Relaxed surfaces of V3Sb (Pm-3n)

Miller indices refer to the conventional cell with roughly a = 4.9 Å. A slab's termination, or an adsorbate's site, needn't be the most stable one. Unless it was free, the lattice is the bulk crystal's, which may come from another functional.

A (100) slab (12 Sb and 36 V atoms), relaxed in r2SCAN:
48
Lattice="6.9361 0 0 0 6.9361 0 0 0 29.2736" pbc="T T F"
V 1.734 1.734 7.556
Sb 6.81 3.594 8.217
Sb 3.594 6.81 8.217
V 6.18 0.918 8.673
V 4.225 2.55 8.673
V 2.55 4.225 8.673
V 0.918 6.18 8.673
V 1.734 1.734 9.685
V 5.202 5.202 9.696
V 4.326 0.858 10.87
V 6.078 2.61 10.87
V 0.858 4.326 10.87
V 2.61 6.078 10.87
Sb 3.477 3.477 11.06
Sb 6.927 6.927 11.06
V 1.734 1.734 12.215
V 5.202 5.202 12.152
Sb 6.928 3.476 13.354
Sb 3.476 6.928 13.354
V 6.068 0.874 13.465
V 4.336 2.594 13.465
V 2.594 4.336 13.465
V 0.874 6.068 13.465
V 1.734 1.734 14.616
V 5.202 5.202 14.658
V 4.342 0.868 15.809
V 6.062 2.6 15.809
V 0.868 4.342 15.809
V 2.6 6.062 15.809
Sb 0.008 0.008 15.92
Sb 3.46 3.46 15.92
V 1.734 1.734 17.122
V 5.202 5.202 17.059
Sb 3.459 0.009 18.214
Sb 0.009 3.459 18.214
V 6.078 0.858 18.404
V 4.326 2.61 18.404
V 2.61 4.326 18.404
V 0.858 6.078 18.404
V 1.734 1.734 19.577
V 5.202 5.202 19.588
V 4.386 0.756 20.601
V 6.018 2.712 20.601
V 0.756 4.386 20.601
V 2.712 6.018 20.601
Sb 0.126 0.126 21.056
Sb 3.342 3.342 21.056
V 5.202 5.202 21.718

A (100) slab (6 Sb and 18 V atoms), relaxed in r2SCAN with the first 8 atoms held:
24
Lattice="4.9045 0 0 0 4.9045 0 0 0 28.0475" pbc="T T F"
V 0 2.452 12.185
V 1.226 0 13.411
V 3.678 0 13.411
Sb 2.452 2.452 13.411
V 0 2.452 14.637
Sb 0 0 15.863
V 2.452 1.226 15.863
V 2.452 3.678 15.863
V 0 2.452 7.424
Sb 2.452 2.452 8.374
V 1.131 0 8.551
V 3.774 0 8.551
V 0 2.452 9.644
V 2.452 1.247 10.919
V 2.452 3.658 10.919
Sb 0 0 10.997
V 0 2.452 17.128
Sb 2.452 2.452 18.243
V 1.216 0 18.389
V 3.688 0 18.389
V 0 2.452 19.59
V 2.452 1.094 20.512
V 2.452 3.81 20.512
Sb 0 0 21.037

A (211) slab (12 Sb and 36 V atoms), relaxed in r2SCAN:
48
Lattice="6.9361 0 0 0 8.4949 0 0 0 25.5725" pbc="T T F"
Sb 3.585 1.256 7.543
Sb 3.351 5.503 7.543
V 0.96 2.082 7.604
V 5.976 6.329 7.604
V 5.343 3.413 7.893
V 1.593 7.66 7.893
V 6.227 0.761 8.373
V 0.709 5.009 8.373
V 2.591 3.438 9.192
V 4.346 7.686 9.192
V 1.725 0.696 9.654
V 5.211 4.944 9.654
Sb 0.021 2.859 9.955
Sb 6.915 7.107 9.955
V 4.343 2.092 10.167
V 2.593 6.339 10.167
V 6.062 0.718 11.359
V 0.874 4.966 11.359
Sb 3.469 4.193 11.694
Sb 3.467 8.441 11.694
V 1.773 2.075 11.855
V 5.163 6.323 11.855
V 6.069 3.587 12.357
V 0.867 7.834 12.357
V 4.335 2.077 13.215
V 2.601 6.324 13.215
V 1.695 3.588 13.717
V 5.241 7.835 13.717
Sb 6.935 1.47 13.879
Sb 0.001 5.717 13.879
V 2.594 0.698 14.213
V 4.342 4.945 14.213
V 6.062 3.572 15.406
V 0.875 7.819 15.406
Sb 3.447 2.804 15.617
Sb 3.489 7.051 15.617
V 5.193 0.72 15.919
V 1.743 4.967 15.919
V 0.878 2.225 16.381
V 6.059 6.472 16.381
V 2.759 0.654 17.199
V 4.177 4.902 17.199
V 5.061 2.25 17.68
V 1.875 6.498 17.68
Sb 0.117 0.16 18.029
V 2.508 3.581 17.969
Sb 6.819 4.408 18.029
V 4.428 7.829 17.969

A (110) slab (6 Sb and 18 V atoms), relaxed in r2SCAN with the first 8 atoms held:
24
Lattice="4.9045 0 0 0 6.9361 0 0 0 24.0971" pbc="T T F"
Sb 2.452 0 10.748
Sb 0 3.468 10.748
V 2.452 4.335 11.615
V 0 6.069 11.615
V 1.226 1.734 12.482
V 3.678 1.734 12.482
V 0 4.335 13.349
V 2.452 6.069 13.349
Sb 0 0.004 7.268
Sb 2.452 3.464 7.268
V 2.452 0.782 8.151
V 0 2.686 8.151
V 1.226 5.202 9.062
V 3.678 5.202 9.062
V 0 0.929 9.853
V 2.452 2.539 9.853
Sb 0 0.033 14.173
Sb 2.452 3.435 14.173
V 2.452 0.911 15.377
V 0 2.557 15.377
V 1.226 5.202 15.844
V 3.678 5.202 15.844
V 0 0.736 16.715
V 2.452 2.733 16.715

A (210) slab (20 Sb and 60 V atoms), relaxed in r2SCAN:
80
Lattice="4.9045 0 0 0 21.9338 0 0 0 25.5269" pbc="T T F"
Sb 0 21.808 7.16
Sb 2.452 3.24 8.039
Sb 2.452 14.141 8.03
V 0 4.433 8.237
V 0 15.304 8.211
V 2.452 0.248 8.337
V 2.452 6.024 8.535
V 1.394 8.897 8.54
V 3.511 8.897 8.54
V 2.452 11.312 8.498
V 2.452 16.911 8.529
V 1.338 19.772 8.486
V 3.567 19.772 8.486
V 0 2.18 8.88
V 0 13.161 8.995
Sb 0 6.711 9.467
Sb 0 17.585 9.459
V 0 10.943 9.93
V 0 21.921 9.978
V 2.452 1.634 10.43
V 1.224 4.372 10.446
V 3.681 4.372 10.446
V 2.452 12.617 10.495
V 1.226 15.284 10.487
V 3.679 15.284 10.487
V 2.452 18.08 10.523
V 2.452 7.156 10.559
Sb 2.452 20.836 10.658
Sb 2.452 9.912 10.763
V 0 19.73 11.106
V 0 8.785 11.191
Sb 0 2.208 11.594
Sb 0 13.126 11.685
V 0 6.596 12.25
V 0 17.549 12.241
V 1.187 0.014 12.69
V 3.717 0.014 12.69
V 2.452 2.758 12.661
V 2.452 13.728 12.717
Sb 2.452 5.483 12.763
V 1.187 10.953 12.836
V 3.717 10.953 12.836
Sb 2.452 16.45 12.763
V 2.452 19.173 12.81
V 2.452 8.209 12.866
V 0 4.371 13.277
V 0 15.352 13.286
Sb 0 19.775 13.841
Sb 0 8.758 13.932
V 0 2.182 14.336
V 0 13.171 14.421
Sb 2.452 1.055 14.764
Sb 2.452 12.065 14.869
V 2.452 3.811 14.968
V 2.452 14.82 15.004
V 1.226 17.617 15.04
V 3.679 17.617 15.04
V 2.452 20.283 15.032
V 1.224 6.595 15.081
V 3.681 6.595 15.081
V 2.452 9.333 15.097
V 0 10.979 15.549
V 0 0.024 15.597
Sb 0 4.256 16.06
Sb 0 15.316 16.068
V 0 19.74 16.532
V 0 8.787 16.647
V 1.394 2.069 16.987
V 3.511 2.069 16.987
V 2.452 4.943 16.992
V 1.338 13.129 17.041
V 3.567 13.129 17.041
V 2.452 15.99 16.998
V 2.452 21.589 17.029
V 2.452 10.718 17.19
V 0 6.534 17.29
V 0 17.597 17.316
Sb 2.452 7.727 17.488
Sb 2.452 18.759 17.497
Sb 0 11.093 18.367

A (310) slab (28 Sb and 84 V atoms), relaxed in r2SCAN:
112
Lattice="9.8091 0 0 0 15.5095 0 0 0 25.4167" pbc="T T F"
Sb 2.506 7.779 7.139
Sb 0.062 15.334 7.203
V 7.387 7.863 7.789
V 4.929 6.75 7.926
V 2.455 10.513 7.88
V 0.108 6.786 7.963
V 3.536 13.068 8.234
V 1.322 13.106 8.259
V 8.482 13.23 8.301
V 6.12 13.312 8.306
V 2.572 0.115 8.448
V 7.385 0.154 8.458
Sb 2.462 3.049 8.482
Sb 7.369 3.096 8.507
V 4.921 4.418 8.541
V 0.006 4.422 8.589
Sb 5.031 10.767 8.702
Sb 9.685 10.774 8.746
V 2.421 5.783 9.065
V 7.351 5.911 9.093
V 4.932 1.879 9.182
V 9.804 1.873 9.173
V 1.211 8.491 9.576
V 3.685 8.509 9.603
V 6.146 8.476 9.785
V 8.54 8.473 9.789
V 4.905 15.118 9.823
V 2.458 11.217 9.959
V 7.333 11.265 10.016
V 9.795 15.093 9.981
Sb 4.896 6.174 10.482
Sb 9.787 6.188 10.511
Sb 2.456 13.927 10.516
Sb 7.337 13.964 10.542
V 2.417 1.142 10.603
V 7.376 1.186 10.632
V 4.911 12.722 10.758
V 9.786 12.754 10.792
V 1.231 3.817 10.987
V 3.665 3.798 10.992
V 6.143 3.805 11.028
V 8.556 3.808 11.044
V 2.444 6.643 11.487
V 7.339 6.66 11.579
V 4.873 10.493 11.562
V 9.799 10.503 11.603
Sb 0.009 1.543 11.904
Sb 4.898 1.5 11.861
Sb 2.431 9.318 11.986
Sb 7.341 9.364 12.084
V 4.892 8.161 12.279
V 9.793 8.169 12.308
V 2.444 11.988 12.445
V 7.376 12.021 12.388
V 1.196 14.741 12.682
V 3.7 14.721 12.71
V 6.101 14.728 12.734
V 8.604 14.748 12.707
V 2.471 1.938 13.029
V 7.349 1.971 12.972
V 4.888 5.79 13.109
V 9.797 5.798 13.138
Sb 2.437 4.594 13.333
Sb 7.335 4.64 13.431
Sb 4.913 12.415 13.512
Sb 9.802 12.459 13.555
V 4.895 3.455 13.814
V 2.435 7.298 13.838
V 9.778 3.466 13.854
V 7.349 7.315 13.93
V 6.135 10.141 14.43
V 1.239 10.154 14.388
V 3.651 10.151 14.372
V 8.569 10.16 14.424
V 4.881 1.204 14.624
V 0.007 1.237 14.658
V 2.471 12.773 14.784
V 7.321 12.817 14.813
Sb 7.361 0.031 14.901
Sb 4.882 7.77 14.905
Sb 9.801 7.785 14.935
Sb 2.432 15.504 14.875
V 2.429 2.694 15.401
V 4.89 14.375 15.435
V 7.363 2.741 15.457
V 1.241 5.483 15.632
V 3.636 5.485 15.628
V 0.001 14.35 15.594
V 8.589 5.45 15.814
V 6.116 5.467 15.84
V 0.028 12.079 16.235
V 4.9 12.085 16.244
V 2.447 8.047 16.324
V 7.326 8.175 16.351
Sb 0.126 3.192 16.715
Sb 4.781 3.185 16.671
V 4.911 9.537 16.827
V 0.017 9.541 16.875
Sb 2.465 10.863 16.91
Sb 7.366 10.909 16.935
V 2.481 13.805 16.959
V 7.476 13.843 16.968
V 1.216 0.647 17.111
V 3.577 0.728 17.116
V 6.226 0.852 17.157
V 8.44 0.891 17.183
V 7.36 3.445 17.537
V 0.024 7.208 17.49
V 5.012 7.173 17.453
V 2.483 6.095 17.627
Sb 4.967 14.134 18.213
Sb 7.411 6.18 18.278

A (111) slab (16 Sb and 48 V atoms), relaxed in r2SCAN:
64
Lattice="6.9361 0 0 0 12.0136 0 0 0 25.8866" pbc="T T F"
V 6.343 2.587 7.523
V 1.467 4.201 7.548
V 5.997 5.199 7.543
Sb 3.4 6.154 7.838
Sb 0.076 11.951 7.853
V 4.344 0.658 8.727
V 4.419 3.413 8.693
V 1.704 2.15 8.756
V 0.679 6.427 8.784
V 5.412 8.028 8.762
V 0.831 9.368 8.807
Sb 3.509 10.045 9.224
Sb 6.892 3.971 9.705
V 6.029 1.423 10.042
V 2.586 4.525 10.045
V 5.194 6.056 10.019
V 1.761 0.053 10.125
V 2.549 7.547 10.099
V 6.172 10.45 10.057
Sb 3.475 2.042 10.856
Sb 6.93 7.988 10.946
V 1.77 10.018 11.431
V 4.314 8.564 11.453
V 4.32 11.523 11.452
V 0.895 2.404 11.608
V 5.133 4.01 11.638
V 0.9 5.534 11.601
Sb 3.478 6.062 12.191
Sb 6.926 11.95 12.25
V 2.58 0.484 12.894
V 5.251 1.975 12.929
V 2.576 3.557 12.911
V 6.044 6.455 12.975
V 1.783 8.036 12.957
V 6.048 9.528 12.992
Sb 3.458 10.075 13.637
Sb 0.01 3.95 13.696
V 1.665 6.001 14.249
V 4.368 4.477 14.286
V 4.363 7.608 14.279
V 0.846 1.448 14.434
V 0.852 10.502 14.434
V 5.238 12.007 14.456
Sb 3.462 2.024 14.94
Sb 0.007 7.969 15.031
V 6.017 2.465 15.788
V 6.054 5.487 15.841
V 2.561 8.588 15.845
V 5.229 9.958 15.762
V 2.704 11.575 15.829
V 1.726 3.956 15.867
Sb 3.424 6.04 16.181
Sb 0.041 11.98 16.663
V 4.299 0.643 17.08
V 1.944 1.983 17.125
V 4.148 3.584 17.102
V 5.172 7.861 17.131
V 0.951 6.598 17.193
V 0.876 9.353 17.16
Sb 6.868 3.858 18.049
Sb 3.544 10.074 18.034
V 2.529 4.812 18.343
V 4.935 5.811 18.338
V 2.875 7.424 18.364

A (221) slab (28 Sb and 84 V atoms), relaxed in r2SCAN:
112
Lattice="10.9669 0 0 -4.3868 13.1603 0 0 0 26.0039" pbc="T T F"
Sb 1.111 0.389 7.26
V 5.388 12.142 7.511
V 7.792 5.639 7.598
V 7.76 0.515 7.92
Sb 2.364 4.386 7.93
V 5.65 7.172 7.967
Sb 0.063 10.876 7.986
V 5.338 4.548 8.165
V -2.725 10.87 8.248
V 3.073 11.09 8.157
V -0.354 4.254 8.29
V 9.789 1.407 8.636
Sb 5.489 1.845 8.718
V 7.601 8.012 8.681
Sb 3.285 8.403 8.735
V 3.27 0.171 8.926
V 7.765 3.609 8.899
V 5.573 10.171 8.906
V 1.035 6.722 8.951
V 1.053 2.23 9.338
V -1.169 8.762 9.415
V -1.572 5.825 9.598
V 3.979 5.839 9.643
V 1.737 12.408 9.623
V -3.794 12.363 9.705
Sb 6.687 5.847 10.005
Sb 4.459 12.424 9.978
V 3.305 2.889 10.103
V 1.068 9.442 10.12
V 1.088 4.967 10.378
V -1.145 11.544 10.418
V 7.662 1.652 10.508
V 5.461 8.214 10.525
Sb 9.852 3.292 10.662
Sb 7.651 9.857 10.685
V 5.506 3.616 10.888
V 3.304 10.187 10.893
Sb 2.204 0.736 11.349
V 4.948 0.753 11.277
V 2.759 7.327 11.281
Sb 0.017 7.273 11.388
V 10.46 0.765 11.464
V 8.289 7.345 11.476
V 7.704 4.349 11.9
V 5.49 10.943 11.882
Sb 3.304 4.76 12.09
Sb 1.103 11.347 12.081
V 1.132 3.085 12.214
V -1.046 9.662 12.194
V 3.265 13.013 12.249
V 5.463 6.427 12.264
V -3.306 11.75 12.615
V -1.11 5.138 12.653
V 3.856 2.219 12.925
V 1.662 8.806 12.908
Sb 6.58 2.193 13.002
Sb 4.387 8.774 13.002
V 9.304 2.168 13.079
V 7.112 8.741 13.096
V 1.113 5.797 13.388
V -1.084 12.409 13.351
V 3.311 11.12 13.74
V 1.061 1.302 13.79
V 5.509 4.534 13.755
V -1.148 7.885 13.81
Sb 7.671 6.2 13.923
Sb 5.469 12.787 13.914
V 5.457 0.038 14.104
V 3.283 6.604 14.122
V 2.7 3.622 14.54
V 0.484 10.202 14.528
Sb -2.21 10.274 14.616
V 8.212 3.634 14.727
Sb -0.011 3.651 14.655
V 6.015 10.22 14.723
V 7.654 0.771 15.116
V 5.47 7.36 15.111
Sb 3.308 1.095 15.342
Sb 1.123 7.69 15.319
V 5.498 2.735 15.495
V 3.313 9.333 15.479
V -1.048 6.003 15.586
V -3.282 12.58 15.626
V 9.855 1.498 15.901
V 7.705 8.105 15.883
Sb 4.314 5.124 16.026
Sb 2.086 11.7 15.999
V 1.601 5.184 16.299
V 7.037 5.139 16.381
V -0.622 11.722 16.406
V 4.794 11.708 16.361
V -1.025 8.785 16.589
V 1.141 2.157 16.666
V 5.395 0.778 17.105
V -1.077 4.216 17.078
V 3.201 7.376 17.097
V -3.228 10.825 17.053
Sb 7.672 2.542 17.286
Sb 5.488 9.144 17.269
V 1.173 9.535 17.323
V 3.372 2.98 17.368
V 2.547 0.132 17.714
V 5.7 6.457 17.847
V 0.532 6.678 17.756
V 3.435 12.999 17.839
Sb 8.711 6.671 18.018
V 3.124 10.375 18.036
Sb 10.796 0.001 18.074
V 5.4 3.872 18.084
V 0.981 11.908 18.406
V 3.386 5.405 18.493
Sb 1.082 3.998 18.744

A (321) slab (16 Sb and 48 V atoms), relaxed in r2SCAN with the first 24 atoms held:
64
Lattice="8.4949 0 0 2.8316 10.595 0 0 0 25.0464" pbc="T T F"
V 7.787 4.73 10.885
V 6.371 7.379 10.885
V 2.124 1.135 11.212
V 3.54 6.433 11.212
Sb 4.247 9.081 11.212
Sb 8.495 9.081 11.212
V 7.787 0.189 11.54
V 6.371 2.838 11.54
V 4.955 0.946 12.195
V 3.54 3.595 12.195
V 0.708 2.649 12.523
Sb 1.416 5.298 12.523
Sb 5.663 5.298 12.523
V 2.124 7.946 12.523
V 7.787 7 12.851
V 6.371 9.649 12.851
V 4.955 7.757 13.506
V 3.54 10.406 13.506
Sb 2.832 1.514 13.834
Sb 7.079 1.514 13.834
V 7.787 4.162 13.834
V 9.203 9.46 13.834
V 4.955 3.216 14.162
V 3.54 5.865 14.162
Sb 9.816 9.774 7.224
V 7.855 1.736 7.56
V 4.71 0.881 7.784
V 3.38 3.492 7.841
V 2.151 1.813 8.345
V 9.146 4.138 8.274
Sb 7.031 5.97 8.439
Sb 2.805 6.131 8.464
V 6.416 3.231 8.644
V 7.831 8.586 8.674
V 3.527 10.464 8.942
V 5.018 7.86 8.982
V 6.361 0.632 9.486
V 10.625 8.555 9.601
V 6.417 10.147 9.725
V 4.919 4.917 9.891
Sb 4.251 2.262 10.006
Sb 8.517 2.264 10.027
V 2.094 4 10.149
V 9.172 6.629 10.222
V 2.153 3.968 14.854
V 9.218 6.587 14.91
Sb 7.058 8.348 15.021
Sb 2.823 8.329 15.074
V 4.916 0.438 15.238
V 6.409 5.702 15.159
V 0.704 2.007 15.419
V 4.964 10.045 15.635
V 7.764 0.152 16.043
V 6.431 2.702 16.134
V 3.651 1.926 16.384
V 4.942 7.385 16.425
Sb 8.542 4.403 16.606
Sb 4.332 4.618 16.581
V 2.122 6.313 16.669
V 9.128 8.745 16.713
V 7.78 7 17.166
V 6.639 9.482 17.35
V 3.674 9.289 17.428
Sb 5.784 0.687 17.884
